Relaxed surfaces of Ni5Pt6 (P1)

Miller indices refer to the conventional cell with roughly a = 4.6 Å, b = 6.0 Å, c = 6.0 Å, alpha = 107.3°, beta = 105.0°, gamma = 97.3°. A slab's termination, or an adsorbate's site, needn't be the most stable one. Unless it was free, the lattice is the bulk crystal's, which may come from another functional.

A (1-12) slab (20 Ni and 24 Pt atoms, net moment 28.3 μB), relaxed in r2SCAN with the first 22 atoms held:
44
Lattice="7.0468 0 0 -0.44 9.6234 0 0 0 20.8664" pbc="T T F"
Pt 3.969 0.569 5.893
Pt 6.581 1.483 5.891
Ni 2.025 2.387 5.942
Ni 4.525 3.246 5.944
Pt 0.015 4.137 5.862
Pt 2.59 4.969 5.943
Pt 5.052 5.856 5.892
Pt 5.642 8.5 5.905
Ni 1.055 9.392 5.936
Ni 0.538 6.752 5.972
Ni 3.084 7.617 5.987
Pt 1.565 7.937 8.049
Ni 6.973 0.089 8.097
Pt 2.434 0.955 8.055
Pt 4.984 1.872 8.094
Pt 0.45 2.699 8.123
Ni 3.008 3.59 8.08
Ni 5.468 4.444 8.079
Pt 1.056 5.34 8.128
Ni 3.525 6.193 8.083
Pt 5.991 7.028 8.118
Ni 4.044 8.831 8.091
Ni 5.456 0.393 10.247
Ni 0.877 1.26 10.228
Ni 5.969 3.017 10.246
Pt 4.016 4.767 10.179
Pt 4.437 7.396 10.221
Pt 3.524 2.159 10.297
Pt 1.397 3.843 10.313
Ni 6.5 5.636 10.257
Ni 1.94 6.528 10.277
Pt -0.063 8.315 10.252
Pt 2.454 9.149 10.342
Pt 6.471 1.58 12.385
Ni 1.902 2.44 12.395
Ni 4.431 3.316 12.423
Pt -0.149 4.222 12.426
Pt 2.391 5.156 12.442
Ni 0.43 6.835 12.376
Ni 2.918 7.704 12.407
Ni 0.945 9.48 12.388
Pt 3.848 0.71 12.531
Pt 4.941 5.954 12.492
Pt 5.508 8.59 12.486

A (1-12) slab with H2O added as an adsorbate (2 H, 20 Ni, 1 O and 24 Pt atoms, net moment 28.1 μB), relaxed in r2SCAN with the first 22 atoms held:
47
Lattice="7.0468 0 0 -0.44 9.6234 0 0 0 20.8664" pbc="T T F"
Pt 3.969 0.569 5.893
Pt 6.581 1.483 5.891
Ni 2.025 2.387 5.942
Ni 4.525 3.246 5.944
Pt 0.015 4.137 5.862
Pt 2.59 4.969 5.943
Pt 5.052 5.856 5.892
Pt 5.642 8.5 5.905
Ni 1.055 9.392 5.936
Ni 0.538 6.752 5.972
Ni 3.084 7.617 5.987
Pt 1.565 7.937 8.049
Ni 6.973 0.089 8.097
Pt 2.434 0.955 8.055
Pt 4.984 1.872 8.094
Pt 0.45 2.699 8.123
Ni 3.008 3.59 8.08
Ni 5.468 4.444 8.079
Pt 1.056 5.34 8.128
Ni 3.525 6.193 8.083
Pt 5.991 7.028 8.118
Ni 4.044 8.831 8.091
Ni 5.458 0.397 10.231
Ni 0.878 1.265 10.241
Ni 5.971 3.018 10.232
Pt 4.012 4.768 10.179
Pt 4.434 7.401 10.22
Pt -0.066 8.312 10.244
Pt 3.515 2.163 10.304
Pt 1.401 3.834 10.325
Ni 6.499 5.635 10.254
Ni 1.939 6.529 10.273
Pt 2.447 9.155 10.336
Pt 6.454 1.585 12.376
Ni 4.444 3.328 12.407
Pt -0.158 4.238 12.415
Pt 2.39 5.187 12.434
Ni 0.428 6.844 12.374
Ni 2.922 7.717 12.406
Ni 0.948 9.462 12.367
Pt 3.87 0.691 12.519
Ni 1.921 2.486 12.519
Pt 4.938 5.969 12.496
Pt 5.524 8.593 12.489
O 1.851 2.35 14.599
H 2.367 1.551 14.783
H 0.926 2.113 14.767

A (1-12) slab with H2O added as an adsorbate (2 H, 20 Ni, 1 O and 24 Pt atoms, net moment 27.9 μB), relaxed in r2SCAN with the first 22 atoms held:
47
Lattice="7.0468 0 0 -0.44 9.6234 0 0 0 20.8664" pbc="T T F"
Pt 3.863 0.697 5.835
Pt 4.962 5.955 5.846
Ni 4.453 3.307 5.918
Pt -0.126 4.22 5.929
Pt 2.406 5.155 5.911
Pt 5.53 8.589 5.859
Pt 6.489 1.576 5.951
Ni 1.917 2.438 5.961
Ni 0.452 6.835 5.967
Ni 2.931 7.705 5.958
Ni 0.97 9.474 5.969
Pt 3.528 2.157 8.049
Ni 5.48 0.407 8.097
Ni 0.893 1.261 8.098
Ni 5.997 3.01 8.095
Pt 1.416 3.844 8.059
Pt 4.037 4.754 8.128
Ni 6.516 5.647 8.086
Ni 1.958 6.529 8.08
Pt 4.466 7.395 8.123
Pt -0.031 8.312 8.083
Pt 2.482 9.139 8.054
Pt 5.02 1.866 10.226
Pt 0.482 2.683 10.237
Ni 3.031 3.574 10.219
Ni 5.514 4.452 10.239
Pt 1.066 5.34 10.206
Pt 5.998 7.039 10.247
Ni 6.999 0.085 10.289
Pt 2.476 0.936 10.344
Ni 3.547 6.197 10.252
Pt 1.565 7.947 10.309
Ni 4.062 8.835 10.254
Ni 3.133 7.606 12.331
Ni 2.073 2.41 12.401
Ni 4.552 3.249 12.377
Pt 2.619 4.968 12.383
Ni 0.555 6.733 12.357
Pt 4.036 0.576 12.463
Pt 6.612 1.485 12.461
Pt 0.048 4.136 12.486
Pt 5.079 5.841 12.457
Pt 5.648 8.487 12.466
Ni 1.13 9.369 12.55
O 1.006 9.222 14.626
H 0.082 8.937 14.721
H 1.546 8.484 14.938

A (1-12) slab with NH3 added as an adsorbate (3 H, 1 N, 20 Ni and 24 Pt atoms, net moment 27.8 μB), relaxed in r2SCAN with the first 22 atoms held:
48
Lattice="7.0468 0 0 -0.44 9.6234 0 0 0 20.8664" pbc="T T F"
Pt 3.863 0.697 5.835
Pt 4.962 5.955 5.846
Ni 4.453 3.307 5.918
Pt -0.126 4.22 5.929
Pt 2.406 5.155 5.911
Pt 5.53 8.589 5.859
Pt 6.489 1.576 5.951
Ni 1.917 2.438 5.961
Ni 0.452 6.835 5.967
Ni 2.931 7.705 5.958
Ni 0.97 9.474 5.969
Pt 3.528 2.157 8.049
Ni 5.48 0.407 8.097
Ni 0.893 1.261 8.098
Ni 5.997 3.01 8.095
Pt 1.416 3.844 8.059
Pt 4.037 4.754 8.128
Ni 6.516 5.647 8.086
Ni 1.958 6.529 8.08
Pt 4.466 7.395 8.123
Pt -0.031 8.312 8.083
Pt 2.482 9.139 8.054
Pt 5.02 1.865 10.223
Pt 0.482 2.686 10.236
Ni 3.033 3.575 10.217
Ni 5.515 4.453 10.238
Pt 1.067 5.341 10.202
Pt 5.997 7.038 10.247
Ni 7.004 0.086 10.294
Pt 2.474 0.935 10.346
Ni 3.546 6.198 10.253
Pt 1.562 7.948 10.316
Ni 4.06 8.834 10.254
Ni 0.56 6.745 12.35
Ni 3.131 7.61 12.333
Ni 2.076 2.423 12.387
Ni 4.554 3.254 12.375
Pt 2.622 4.972 12.383
Pt 4.04 0.592 12.465
Pt 6.613 1.492 12.462
Pt 0.051 4.142 12.489
Pt 5.082 5.846 12.457
Pt 5.647 8.494 12.457
Ni 1.132 9.347 12.585
N 1.108 9.262 14.6
H 0.882 0.323 14.944
H 0.824 8.35 14.941
H 2.026 9.482 14.975

A (1-12) slab with NH3 added as an adsorbate (3 H, 1 N, 20 Ni and 24 Pt atoms, net moment 27.9 μB), relaxed in r2SCAN with the first 22 atoms held:
48
Lattice="7.0468 0 0 -0.44 9.6234 0 0 0 20.8664" pbc="T T F"
Pt 3.969 0.569 5.893
Pt 6.581 1.483 5.891
Ni 2.025 2.387 5.942
Ni 4.525 3.246 5.944
Pt 0.015 4.137 5.862
Pt 2.59 4.969 5.943
Pt 5.052 5.856 5.892
Pt 5.642 8.5 5.905
Ni 1.055 9.392 5.936
Ni 0.538 6.752 5.972
Ni 3.084 7.617 5.987
Pt 1.565 7.937 8.049
Ni 6.973 0.089 8.097
Pt 2.434 0.955 8.055
Pt 4.984 1.872 8.094
Pt 0.45 2.699 8.123
Ni 3.008 3.59 8.08
Ni 5.468 4.444 8.079
Pt 1.056 5.34 8.128
Ni 3.525 6.193 8.083
Pt 5.991 7.028 8.118
Ni 4.044 8.831 8.091
Ni 5.454 0.391 10.234
Ni 0.878 1.253 10.246
Ni 5.967 3.011 10.235
Pt 4.016 4.766 10.177
Pt 4.43 7.4 10.209
Pt 3.514 2.158 10.285
Pt 1.393 3.845 10.31
Ni 6.493 5.634 10.252
Ni 1.934 6.531 10.272
Pt -0.064 8.324 10.273
Pt 2.435 9.155 10.363
Pt 6.468 1.573 12.375
Ni 1.915 2.444 12.372
Ni 4.434 3.314 12.414
Pt -0.141 4.204 12.43
Pt 2.395 5.143 12.444
Ni 0.42 6.794 12.35
Ni 2.934 7.667 12.382
Pt 3.882 0.73 12.516
Pt 4.948 5.939 12.491
Pt 5.479 8.576 12.477
Ni 0.971 9.399 12.561
N 0.936 9.415 14.584
H 0.811 0.578 14.891
H 0.518 8.568 14.957
H 1.872 9.517 14.963
